Relaxed surfaces of HfB2 (P6/mmm)

Miller indices refer to the conventional cell with roughly a = 3.1 Å, c = 3.5 Å. A slab's termination, or an adsorbate's site, needn't be the most stable one. Unless it was free, the lattice is the bulk crystal's, which may come from another functional.

A (10-11) slab with H added as an adsorbate (B24HHf12), relaxed in r2SCAN with the first 18 atoms held:
37
Lattice="4.7047 4.414 0 -4.7047 4.414 0 0 0 22.1369" pbc="T T F"
B -3.136 5.364 6.359
B 0 5.364 6.359
B 3.136 5.364 6.359
Hf 0 2.762 6.605
Hf -1.568 7.176 6.605
Hf 1.568 7.176 6.605
B 0 0.322 6.873
B -1.568 4.736 6.873
B 1.568 4.736 6.873
B -1.568 3.577 8.366
B 1.568 3.577 8.366
B 0 7.992 8.366
Hf -3.136 5.497 8.776
Hf 0 5.497 8.776
Hf 3.136 5.497 8.776
B -3.136 2.997 9.069
B 0 2.997 9.069
B 3.136 2.997 9.069
B 0 1.892 10.561
B -1.57 6.301 10.565
B 1.57 6.301 10.565
Hf -1.565 3.805 10.858
Hf 1.565 3.805 10.858
Hf 0 8.208 10.875
B -3.145 5.727 11.264
B 0 5.722 11.267
B 3.145 5.727 11.264
B -3.121 4.603 12.762
B 0 4.593 12.775
B 3.122 4.602 12.762
Hf 0 2.154 13.02
Hf -1.597 6.532 12.992
Hf 1.598 6.532 12.992
B -1.573 3.975 13.293
B 1.573 3.975 13.293
B 0 8.457 13.287
H 0.001 7.597 14.236

A (10-11) slab with N added as an adsorbate (B24Hf12N), relaxed in r2SCAN with the first 18 atoms held:
37
Lattice="4.7047 4.414 0 -4.7047 4.414 0 0 0 22.1369" pbc="T T F"
B -3.136 5.364 6.359
B 0 5.364 6.359
B 3.136 5.364 6.359
Hf 0 2.762 6.605
Hf -1.568 7.176 6.605
Hf 1.568 7.176 6.605
B 0 0.322 6.873
B -1.568 4.736 6.873
B 1.568 4.736 6.873
B -1.568 3.577 8.366
B 1.568 3.577 8.366
B 0 7.992 8.366
Hf -3.136 5.497 8.776
Hf 0 5.497 8.776
Hf 3.136 5.497 8.776
B -3.136 2.997 9.069
B 0 2.997 9.069
B 3.136 2.997 9.069
B 0 1.887 10.562
B -1.571 6.306 10.561
B 1.571 6.306 10.561
Hf -1.566 3.803 10.841
Hf 1.566 3.803 10.841
Hf 0 8.214 10.867
B -3.141 5.723 11.262
B 0 5.736 11.277
B 3.141 5.723 11.262
B 0 4.533 12.676
B -3.112 4.603 12.717
B 3.112 4.603 12.717
Hf 0 2.161 13.034
Hf -1.562 6.532 13.111
Hf 1.562 6.532 13.111
B -1.572 3.951 13.242
B 1.572 3.951 13.242
B 0 8.44 13.405
N 0 7.284 14.26
